Relaxed surfaces of NaSi6Pd2Pt6 (Cmm2)

Miller indices refer to the conventional cell with roughly a = 7.9 Å, b = 7.9 Å, c = 8.0 Å. A slab's termination, or an adsorbate's site, needn't be the most stable one. Unless it was free, the lattice is the bulk crystal's, which may come from another functional.

A (001) slab (2 Na, 4 Pd, 12 Pt and 12 Si atoms), relaxed in r2SCAN with the first 13 atoms held:
30
Lattice="5.6204 0 0 0.0233 5.6203 0 0 0 29.7048" pbc="T T F"
Pt 1.411 1.405 11.731
Pt 4.22 1.406 11.736
Pt 1.423 4.215 11.736
Pt 4.233 4.215 11.731
Si 2.81 0 13.092
Si 0.012 2.81 13.092
Na 0 0 14.268
Si 2.81 0 15.436
Si 0.012 2.81 15.436
Pt 1.408 1.402 16.775
Pd 4.216 1.41 16.804
Pd 1.427 4.21 16.804
Pt 4.236 4.218 16.775
Si 2.81 0 7.437
Si 0.012 2.81 7.437
Pt 1.41 1.404 8.76
Pd 4.222 1.405 8.773
Pd 1.422 4.216 8.773
Pt 4.234 4.216 8.76
Si 0 0 10.246
Si 2.822 2.81 10.241
Si 0 0 18.302
Si 2.822 2.81 18.309
Pt 1.411 1.405 19.787
Pt 4.221 1.405 19.785
Pt 1.423 4.215 19.785
Pt 4.233 4.216 19.787
Si 2.81 0 21.212
Si 0.012 2.81 21.212
Na 0 0 22.422

A (001) slab (4 Na, 8 Pd, 24 Pt and 24 Si atoms), relaxed in r2SCAN with the first 26 atoms held:
60
Lattice="7.932 0 0 0 7.9648 0 0 0 30.8728" pbc="T T F"
Pt 1.984 0 12.904
Pt 5.948 0 12.904
Pt 0 1.991 12.899
Pt 3.966 1.991 12.899
Pt 1.982 3.982 12.904
Pt 5.95 3.982 12.904
Pt 0 5.974 12.899
Pt 3.966 5.973 12.899
Si 1.983 1.991 14.26
Si 5.949 1.991 14.26
Si 1.983 5.974 14.26
Si 5.949 5.974 14.26
Na 0 0 15.436
Na 3.966 3.982 15.436
Si 1.983 1.991 16.604
Si 5.949 1.991 16.604
Si 1.983 5.974 16.604
Si 5.949 5.974 16.604
Pt 0 1.987 17.943
Pt 3.966 1.995 17.943
Pt 0 5.978 17.943
Pt 3.966 5.969 17.943
Pd 1.99 0 17.972
Pd 5.942 0 17.972
Pd 1.976 3.982 17.972
Pd 5.956 3.982 17.972
Na 0 0 7.295
Si 2.01 2.01 8.535
Si 5.922 2.01 8.535
Si 2.01 5.955 8.535
Si 5.922 5.955 8.535
Pd 1.984 0 9.92
Pd 5.948 0 9.92
Pt 0 1.986 9.892
Pt 3.966 1.993 9.91
Pd 1.978 3.982 9.927
Pd 5.954 3.982 9.927
Pt 0 5.979 9.892
Pt 3.966 5.972 9.91
Si 0 0 11.395
Si 3.966 0 11.395
Si 0 3.982 11.393
Si 3.966 3.982 11.4
Si 0 0 19.463
Si 3.966 0 19.473
Si 0 3.982 19.471
Si 3.966 3.982 19.467
Pt 1.984 0 20.945
Pt 5.948 0 20.945
Pt 0 1.993 20.945
Pt 0 5.972 20.945
Pt 3.966 1.995 20.955
Pt 1.986 3.982 20.951
Pt 5.946 3.982 20.951
Pt 3.966 5.97 20.955
Si 1.959 1.969 22.355
Si 5.973 1.969 22.355
Si 1.959 5.996 22.355
Si 5.973 5.996 22.355
Na 3.966 3.982 23.587

A (021) slab (3 Na, 6 Pd, 18 Pt and 18 Si atoms), relaxed in r2SCAN with the first 15 atoms held:
45
Lattice="7.932 0 0 3.966 8.96 0 0 0 24.8665" pbc="T T F"
Pt 3.966 0.496 10.978
Pt 7.932 0.497 10.977
Pd 5.942 5.926 11.449
Pd 9.922 5.926 11.449
Si 1.983 1.715 11.582
Si 5.949 1.715 11.582
Si 3.966 7.242 12.102
Si 7.932 7.241 12.101
Si 1.983 3.816 12.624
Si 5.949 3.816 12.624
Pt 5.948 8.576 12.763
Pt 9.916 8.576 12.763
Pt 3.966 5.013 13.223
Pt 7.932 5.016 13.215
Na 3.966 1.884 13.889
Pt 3.966 2.363 7.623
Pt 7.932 2.418 7.644
Si 2.011 3.534 7.837
Si 5.921 3.534 7.837
Pd 5.946 7.822 7.994
Pd 9.918 7.822 7.994
Si 3.966 0.093 8.571
Si 7.932 0.123 8.564
Si 5.915 5.631 8.969
Si 9.949 5.631 8.969
Pt 1.987 1.386 9.215
Pt 5.945 1.386 9.215
Pt 3.966 6.798 9.645
Pt 7.932 6.759 9.632
Na 7.932 3.702 10.269
Pt 3.966 7.728 14.53
Pt 7.932 7.707 14.524
Pd 1.965 4.081 14.996
Pd 5.967 4.081 14.996
Si 5.958 8.857 15.192
Si 9.906 8.857 15.192
Si 3.966 5.394 15.678
Si 7.932 5.376 15.692
Pt 5.942 6.63 16.08
Pt 9.922 6.63 16.08
Si 1.988 1.946 16.368
Si 5.943 1.946 16.368
Pt 3.966 3.094 16.57
Pt 7.932 3.05 16.606
Na 3.966 8.698 17.618

A (011) slab (4 Na, 8 Pd, 24 Pt and 24 Si atoms), relaxed in r2SCAN with the first 26 atoms held:
60
Lattice="7.932 0 0 0 11.3076 0 0 0 25.384" pbc="T T F"
Si 1.983 7.932 10.687
Si 5.949 7.932 10.687
Pt 0 2.497 10.903
Pt 3.966 2.497 10.904
Si 0 0.041 11.272
Si 3.966 0.04 11.27
Na 0 5.701 11.277
Pt 0 8.879 11.632
Pt 3.966 8.885 11.626
Si 1.983 3.463 11.862
Si 5.949 3.463 11.862
Pt 1.982 1.098 12.32
Pt 5.95 1.098 12.32
Pd 1.99 7.501 13.064
Pd 5.942 7.501 13.064
Si 1.983 5.127 13.513
Si 5.949 5.127 13.513
Pt 0 11 13.731
Pt 3.966 11 13.73
Na 3.966 2.896 14.104
Si 0 8.543 14.097
Si 3.966 8.544 14.099
Pt 0 6.08 14.453
Pt 3.966 6.074 14.459
Si 1.983 0.658 14.689
Si 5.949 0.658 14.689
Pd 1.985 1.926 7.528
Pd 5.947 1.926 7.528
Si 1.958 10.898 7.843
Si 5.974 10.898 7.843
Na 3.966 8.511 7.977
Pt 0 5.349 8.331
Pt 3.966 5.395 8.344
Si 0 2.908 8.474
Si 3.966 2.917 8.465
Pt 0 0.44 8.815
Pt 3.966 0.422 8.797
Si 1.971 6.34 8.951
Si 5.961 6.34 8.951
Pt 1.994 3.89 9.512
Pt 5.938 3.89 9.512
Pd 1.983 10.305 10.211
Pd 5.949 10.305 10.211
Pt 1.981 9.6 15.132
Pt 5.951 9.6 15.132
Pd 1.966 4.659 15.843
Pd 5.966 4.659 15.843
Si 1.997 2.224 16.441
Si 5.935 2.224 16.441
Pt 0 8.209 16.538
Pt 3.966 8.197 16.525
Si 0 5.66 16.945
Si 3.966 5.682 16.927
Pt 0 3.176 17.032
Pt 3.966 3.234 17.035
Na 0 0.084 17.539
Si 2.006 9.045 17.515
Si 5.926 9.045 17.515
Pt 1.98 6.69 17.714
Pt 5.952 6.69 17.714

A (201) slab (3 Na, 6 Pd, 18 Pt and 18 Si atoms), relaxed in r2SCAN with the first 15 atoms held:
45
Lattice="7.9648 0 0 -3.9824 8.9528 0 0 0 24.8386" pbc="T T F"
Na 0 7.2 10.966
Pt 0 4.051 11.622
Pt 3.982 4.052 11.621
Pt 1.995 0.494 12.076
Pt 5.969 0.494 12.076
Si -1.991 5.267 12.222
Si 1.991 5.267 12.222
Si 0 1.838 12.74
Si 3.982 1.837 12.739
Si -1.991 7.369 13.261
Si 1.991 7.369 13.261
Pt 1.991 3.169 13.397
Pt 5.973 3.169 13.397
Pd 0 8.592 13.873
Pd 3.982 8.598 13.861
Na 0 0.317 7.242
Pt 0 5.984 8.296
Pt 3.982 6.036 8.286
Si -1.983 7.104 8.551
Si 1.983 7.104 8.551
Pt 1.98 2.398 8.752
Pt 5.985 2.398 8.752
Si 0 3.677 9.148
Si 3.982 3.697 9.127
Si 2.003 0.216 9.679
Si 5.962 0.216 9.679
Pt -2.004 4.959 9.857
Pt 2.004 4.959 9.857
Pd 0 1.37 10.328
Pd 3.982 1.402 10.327
Na 3.982 5.403 14.546
Pt 0 2.298 15.14
Pt 3.982 2.338 15.163
Pt -1.988 7.649 15.621
Pt 1.988 7.649 15.621
Si 1.956 3.458 15.82
Si 6.009 3.458 15.82
Si 3.982 0.043 16.321
Si 3.982 8.948 16.331
Pt 1.982 1.246 16.701
Pt 5.983 1.246 16.701
Si -1.931 5.572 16.824
Si 1.931 5.572 16.824
Pd 0 6.749 17.313
Pd 3.982 6.652 17.252
